Relaxed structures from a DFT study of the reaction C4H10O3P* + H2 → BuPO3H2 + H* at a full inhibitor layer of butylphosphonic acid (bound by BuPO3H2 + OH* → PC4H10O3* + H2O; 5.6 per nm²) on Cu2O(100) with 5.6 bridging OH per nm² (a model of copper's native oxide)

They can include metastable forms and reference structures, such as a clean host or a free molecule. Learned potentials proposed many of the starting structures, and made any amorphous part.

A slab (C28Cu64H79O53P7), relaxed in r2SCAN+rVV10 with the first 56 atoms held:
231
Lattice="11.9648 0 0 0 11.9648 0 0 0 32.5" pbc="T T F"
H 2.984 0.804 6.008
H 8.967 0.816 6.012
H 5.975 3.802 6.002
H 11.955 3.81 6.005
H 2.991 6.791 6.003
H 8.97 6.787 6
H -0.001 9.783 6.015
H 5.982 9.79 6.003
O 5.976 2.989 6.521
O 11.957 2.994 6.521
O 2.989 5.976 6.522
O 8.971 5.975 6.521
O 5.98 8.975 6.521
O 11.962 8.967 6.53
O 2.984 11.954 6.526
O 8.966 11.963 6.525
Cu 1.565 0.014 7.71
Cu 4.402 0.014 7.711
Cu 7.549 0.019 7.712
Cu 10.384 0.017 7.71
Cu 1.411 3.013 7.706
Cu 4.558 3.011 7.706
Cu 7.394 3.013 7.707
Cu 10.54 3.014 7.707
Cu 1.57 6.001 7.706
Cu 4.406 5.999 7.708
Cu 7.552 5.999 7.706
Cu 10.388 6.001 7.708
Cu 1.416 8.988 7.714
Cu 4.563 8.997 7.706
Cu 7.397 8.995 7.708
Cu 10.542 8.988 7.713
O 5.975 0.001 8.656
O 2.984 2.988 8.651
O 8.967 2.99 8.653
O 5.98 5.982 8.652
O 11.962 5.983 8.652
O 2.992 8.972 8.655
O 8.968 8.971 8.656
O 11.957 11.963 8.655
Cu 2.983 1.487 9.714
Cu 5.978 1.505 9.71
Cu 8.969 1.488 9.714
Cu 11.958 1.503 9.708
Cu 2.985 4.491 9.708
Cu 5.98 4.481 9.716
Cu 8.97 4.493 9.71
Cu 11.96 4.482 9.714
Cu 2.989 7.469 9.715
Cu 5.978 7.486 9.708
Cu 8.969 7.469 9.718
Cu 11.961 7.485 9.71
Cu 2.986 10.476 9.71
Cu 5.977 10.464 9.717
Cu 8.969 10.476 9.71
Cu 11.958 10.46 9.715
O 5.99 2.992 10.803
O 11.94 2.992 10.797
O 3.032 5.975 10.785
O 8.933 5.977 10.791
O 6.007 8.97 10.788
O 11.955 8.969 10.79
O 2.918 11.961 10.779
O 8.994 11.962 10.78
Cu 1.54 5.96 11.85
Cu 7.473 11.954 11.82
Cu 1.489 0.001 11.93
Cu 7.463 2.944 11.922
Cu 1.45 2.968 11.905
Cu 4.51 2.954 11.903
Cu 10.452 2.968 11.888
Cu 4.485 5.944 11.913
Cu 7.482 5.961 11.917
Cu 10.415 5.958 11.873
Cu 1.48 8.93 11.864
Cu 4.526 8.949 11.871
Cu 7.481 8.995 11.895
Cu 10.46 8.981 11.859
Cu 4.385 11.949 11.878
Cu 10.474 11.96 11.88
O 0.007 5.939 12.839
O 5.939 11.96 12.826
O 2.982 2.909 12.923
O 3.003 8.915 12.879
O 8.989 9.011 12.932
O 11.957 0.024 12.982
O 8.975 2.882 12.97
O 5.984 5.927 12.962
Cu 2.911 4.57 13.748
Cu 11.785 7.557 13.728
Cu 8.954 1.175 13.847
Cu 6.009 1.579 13.791
Cu 11.786 1.689 13.779
Cu 8.885 4.556 13.795
Cu 5.991 7.595 13.794
Cu 11.823 10.361 13.826
Cu 2.851 10.561 13.755
Cu 8.948 10.686 13.841
Cu 2.886 1.328 13.916
Cu 11.89 4.402 13.874
Cu 2.991 7.345 13.882
Cu 6.046 10.416 13.851
Cu 6.109 4.36 13.979
Cu 8.951 7.434 13.956
H 9.002 11.902 14.816
O 2.959 5.895 15.129
O 11.749 8.929 15.05
O 6.086 8.995 15.097
O 6.152 2.871 15.187
O 11.741 3.019 15.177
O 8.908 5.917 15.16
O 2.829 11.854 15.193
O 2.25 8.894 15.635
O 11.37 5.885 15.729
O 8.591 8.906 15.652
O 5.308 11.859 15.668
O 8.605 2.583 15.822
O 5.44 5.79 15.753
O 2.206 2.632 15.86
P 0.844 8.842 16.196
P 7.198 8.845 16.202
P 7.175 2.595 16.335
P 0.783 2.735 16.324
P 4.022 5.699 16.26
P 9.964 5.742 16.299
P 3.934 11.682 16.28
H 6.195 0.626 16.416
H 3.144 3.643 16.422
H 9.33 3.569 16.391
H 0.142 6.767 16.431
H 6.322 6.804 16.4
H 3.164 9.63 16.371
H 11.337 1.136 16.669
O 0.288 1.331 16.915
O 3.747 4.307 16.913
O 6.846 7.5 16.93
O 3.774 10.276 16.923
H 0.892 11.09 16.922
O 6.832 1.234 16.988
O 9.76 4.359 16.955
O 0.622 7.537 16.992
H 7.306 11.02 17.1
H 4.108 7.854 17.18
H 1.051 4.841 17.336
H 7.254 4.76 17.33
C 0.498 10.165 17.348
H 4.043 1.827 17.354
H 9.981 7.868 17.355
H 11.37 10.264 17.381
C 7.004 10.054 17.502
C 3.759 6.892 17.564
C 3.697 0.838 17.659
C 6.919 3.775 17.658
C 0.679 3.878 17.695
C 9.712 6.86 17.675
H 2.685 6.982 17.736
H 2.622 0.911 17.834
H 5.835 3.835 17.792
H 5.945 10.103 17.762
H 11.591 4.006 17.936
H 8.639 6.87 17.863
H 8.911 9.726 18.458
H 5.557 6.355 18.646
H 5.486 0.27 18.729
H 2.51 3.268 18.686
C 7.85 9.727 18.733
H 2.143 9.783 18.697
H 8.67 3.207 18.801
H 11.538 6.403 18.754
C 1.059 9.921 18.752
C 4.421 0.392 18.933
C 1.461 3.431 18.934
C 10.465 6.446 18.943
C 4.503 6.554 18.858
C 7.599 3.361 18.965
H 7.618 8.719 19.09
H 10.151 5.441 19.243
H 0.644 8.99 19.152
H 1.17 0.032 19.3
H 7.189 2.402 19.301
H 1.062 2.478 19.3
H 4.09 5.639 19.297
H 4.042 11.379 19.252
H 4.771 8.618 19.374
H 7.796 11.741 19.483
H 1.696 5.446 19.635
H 4.571 2.39 19.701
H 7.75 5.381 19.679
C 0.746 11.071 19.702
H 11.625 11.228 19.734
H 10.433 8.435 19.754
C 4.414 7.701 19.859
C 7.614 10.727 19.859
C 1.364 4.481 20.037
C 4.245 1.405 20.057
C 7.406 4.409 20.054
C 10.204 7.417 20.088
H 3.362 7.881 20.113
H 6.556 10.692 20.142
H 3.18 1.505 20.291
H 6.335 4.527 20.258
H 0.314 4.616 20.312
H 9.135 7.416 20.329
H 9.538 10.511 20.846
H 6.278 7.294 20.885
H 3.242 4.048 21.037
H 6.088 0.995 21.123
H 0.122 7.135 21.129
C 5.22 7.438 21.123
C 8.473 10.463 21.088
H 2.363 10.679 21.089
C 1.279 10.818 21.105
H 9.217 3.964 21.157
C 5.014 1.038 21.318
C 2.179 4.136 21.274
C 8.143 4.061 21.339
C 11.013 7.099 21.337
H 8.275 9.471 21.501
H 0.837 9.915 21.534
H 4.872 6.536 21.633
H 4.709 0.058 21.695
H 7.791 3.11 21.747
H 1.859 3.183 21.705
H 10.784 6.098 21.713
H 5.147 8.269 21.828
H 1.059 11.65 21.777
H 8.278 11.196 21.874
H 2.07 4.902 22.044
H 4.846 1.768 22.113
H 8.002 4.827 22.104
H 10.803 7.811 22.139
